Relaxed structures: La2FeIn8

In La2FeIn8, one Fe atom in 4 was replaced by Mn or Ni. All runs used one cell of 44 atoms, in which the atoms and the lattice relaxed.

Mn substituting for Fe in La2FeIn8 (P4/mmm), 1 in 4, spin-polarized, not the ground state, relaxed in r2SCAN:
{"group": "I4/mmm", "cell": {"a": 9.518, "c": 24.83}, "sites": [["Fe", "2b", 0, 0, 0.5], ["Fe", "4c", 0, 0.5, 0], ["In", "16m", 0.2495, 0.2495, 0.3469], ["In", "16n", 0, 0.2484, 0.2494], ["In", "16n", 0, 0.2501, 0.4403], ["In", "16n", 0, 0.2553, 0.06], ["La", "4e", 0, 0, 0.1507], ["La", "4e", 0, 0, 0.3465], ["La", "8g", 0, 0.5, 0.1544], ["Mn", "2a", 0, 0, 0]]}

Mn substituting for Fe in La2FeIn8 (P4/mmm), 1 in 4, spin-polarized, not the ground state, relaxed in PBEsol:
{"group": "I4/mmm", "cell": {"a": 9.321, "c": 24.616}, "sites": [["Fe", "2b", 0, 0, 0.5], ["Fe", "4c", 0, 0.5, 0], ["In", "16m", 0.2495, 0.2495, 0.3456], ["In", "16n", 0, 0.2488, 0.2496], ["In", "16n", 0, 0.2489, 0.4418], ["In", "16n", 0, 0.2554, 0.0588], ["La", "4e", 0, 0, 0.1505], ["La", "4e", 0, 0, 0.3476], ["La", "8g", 0, 0.5, 0.1532], ["Mn", "2a", 0, 0, 0]]}

Mn substituting for Fe in La2FeIn8 (P4/mmm), 1 in 4, spin-polarized, not the ground state, relaxed in r2SCAN+rVV10:
{"group": "I4/mmm", "cell": {"a": 9.451, "c": 24.714}, "sites": [["Fe", "2b", 0, 0, 0.5], ["Fe", "4c", 0, 0.5, 0], ["In", "16m", 0.2495, 0.2495, 0.3467], ["In", "16n", 0, 0.2484, 0.2495], ["In", "16n", 0, 0.2504, 0.4403], ["In", "16n", 0, 0.2553, 0.06], ["La", "4e", 0, 0, 0.1508], ["La", "4e", 0, 0, 0.3466], ["La", "8g", 0, 0.5, 0.1545], ["Mn", "2a", 0, 0, 0]]}

Mn substituting for Fe in La2FeIn8 (P4/mmm), 1 in 4, spin-polarized, not the ground state, relaxed in HSE06:
{"group": "I4/mmm", "cell": {"a": 9.563, "c": 24.879}, "sites": [["Fe", "2b", 0, 0, 0.5], ["Fe", "4c", 0, 0.5, 0], ["In", "16m", 0.2495, 0.2495, 0.346], ["In", "16n", 0, 0.2474, 0.4391], ["In", "16n", 0, 0.2494, 0.249], ["In", "16n", 0, 0.2561, 0.0609], ["La", "4e", 0, 0, 0.151], ["La", "4e", 0, 0, 0.3442], ["La", "8g", 0, 0.5, 0.1541], ["Mn", "2a", 0, 0, 0]]}

Ni substituting for Fe in La2FeIn8 (P4/mmm), 1 in 4, spin-polarized, not the ground state, relaxed in r2SCAN:
{"group": "I4/mmm", "cell": {"a": 9.46, "c": 24.859}, "sites": [["Fe", "2b", 0, 0, 0.5], ["Fe", "4c", 0, 0.5, 0], ["In", "16m", 0.2499, 0.2499, 0.1529], ["In", "16n", 0, 0.2466, 0.0587], ["In", "16n", 0, 0.2502, 0.4406], ["In", "16n", 0, 0.2503, 0.25], ["La", "4e", 0, 0, 0.153], ["La", "4e", 0, 0, 0.3469], ["La", "8g", 0, 0.5, 0.1526], ["Ni", "2a", 0, 0, 0]]}

Ni substituting for Fe in La2FeIn8 (P4/mmm), 1 in 4, spin-polarized, not the ground state, relaxed in PBEsol (doubtful):
{"group": "I4/mmm", "cell": {"a": 9.29, "c": 24.63}, "sites": [["Fe", "2b", 0, 0, 0.5], ["Fe", "4c", 0, 0.5, 0], ["In", "16m", 0.2498, 0.2498, 0.346], ["In", "16n", 0, 0.2495, 0.4418], ["In", "16n", 0, 0.2498, 0.2497], ["In", "16n", 0, 0.251, 0.0583], ["La", "4e", 0, 0, 0.1516], ["La", "4e", 0, 0, 0.3475], ["La", "8g", 0, 0.5, 0.1526], ["Ni", "2a", 0, 0, 0]]}

Ni substituting for Fe in La2FeIn8 (P4/mmm), 1 in 4, spin-polarized, not the ground state, relaxed in r2SCAN+rVV10:
{"group": "I4/mmm", "cell": {"a": 9.398, "c": 24.737}, "sites": [["Fe", "2b", 0, 0, 0.5], ["Fe", "4c", 0, 0.5, 0], ["In", "16m", 0.2499, 0.2499, 0.153], ["In", "16n", 0, 0.2469, 0.0587], ["In", "16n", 0, 0.2501, 0.4406], ["In", "16n", 0, 0.2503, 0.2499], ["La", "4e", 0, 0, 0.153], ["La", "4e", 0, 0, 0.3467], ["La", "8g", 0, 0.5, 0.1528], ["Ni", "2a", 0, 0, 0]]}

Ni substituting for Fe in La2FeIn8 (P4/mmm), 1 in 4, spin-polarized, not the ground state, relaxed in HSE06:
{"group": "I4/mmm", "cell": {"a": 9.494, "c": 24.885}, "sites": [["Fe", "2b", 0, 0, 0.5], ["Fe", "4c", 0, 0.5, 0], ["In", "16m", 0.2499, 0.2499, 0.3469], ["In", "16n", 0, 0.2454, 0.0592], ["In", "16n", 0, 0.2474, 0.4395], ["In", "16n", 0, 0.2514, 0.2496], ["La", "4e", 0, 0, 0.1532], ["La", "4e", 0, 0, 0.3446], ["La", "8g", 0, 0.5, 0.1521], ["Ni", "2a", 0, 0, 0]]}
